Relaxed structures: Im-3m Cr(110) on C2/m As2Te3(001)

5 cells of Cr(110) on 2 of As2Te3(001), with [1-10] along [010]; the film is strained by −0.7% and −3.6% in the plane and +2.4% along its normal. The learned potential PET-MAD placed the film on the substrate, for up to three pairs of terminations. DFT then relaxed up to 6 Å on each side of the interface, with the rest of the substrate held and the rest of the film rigid, and the same atoms of each slab alone.

The strained slab of Im-3m Cr(110) alone (Cr60), relaxed in r2SCAN+rVV10:
60
Lattice="4.0217 0 0 0 14.6534 0 0 0 24" pbc="T T F"
Cr 0.448 0.452 6.724
Cr 2.459 1.917 6.724
Cr 0.448 3.383 6.724
Cr 2.459 4.848 6.724
Cr 0.448 6.313 6.724
Cr 2.459 7.779 6.724
Cr 0.448 9.244 6.724
Cr 2.459 10.709 6.724
Cr 0.448 12.175 6.724
Cr 2.459 13.64 6.724
Cr 2.458 0.452 8.838
Cr 0.448 1.917 8.838
Cr 2.458 3.383 8.838
Cr 0.448 4.848 8.838
Cr 2.458 6.313 8.838
Cr 0.448 7.779 8.838
Cr 2.458 9.244 8.838
Cr 0.448 10.709 8.838
Cr 2.458 12.175 8.838
Cr 0.448 13.64 8.838
Cr 0.448 0.452 10.952
Cr 2.458 1.917 10.952
Cr 0.448 3.383 10.952
Cr 2.458 4.848 10.952
Cr 0.448 6.313 10.952
Cr 2.458 7.779 10.952
Cr 0.448 9.244 10.952
Cr 2.458 10.71 10.952
Cr 0.448 12.175 10.952
Cr 2.458 13.64 10.952
Cr 2.458 0.452 13.068
Cr 0.448 1.917 13.068
Cr 2.458 3.383 13.068
Cr 0.448 4.848 13.068
Cr 2.458 6.313 13.068
Cr 0.448 7.779 13.068
Cr 2.458 9.244 13.068
Cr 0.448 10.71 13.068
Cr 2.458 12.175 13.068
Cr 0.448 13.64 13.068
Cr 0.448 0.452 15.204
Cr 2.458 1.917 15.204
Cr 0.448 3.383 15.204
Cr 2.458 4.848 15.204
Cr 0.448 6.313 15.204
Cr 2.458 7.779 15.204
Cr 0.448 9.244 15.204
Cr 2.458 10.71 15.204
Cr 0.448 12.175 15.204
Cr 2.458 13.64 15.204
Cr 2.458 0.452 17.34
Cr 0.448 1.917 17.34
Cr 2.458 3.383 17.34
Cr 0.448 4.848 17.34
Cr 2.458 6.313 17.34
Cr 0.448 7.779 17.34
Cr 2.458 9.244 17.34
Cr 0.448 10.71 17.34
Cr 2.458 12.175 17.34
Cr 0.448 13.64 17.34
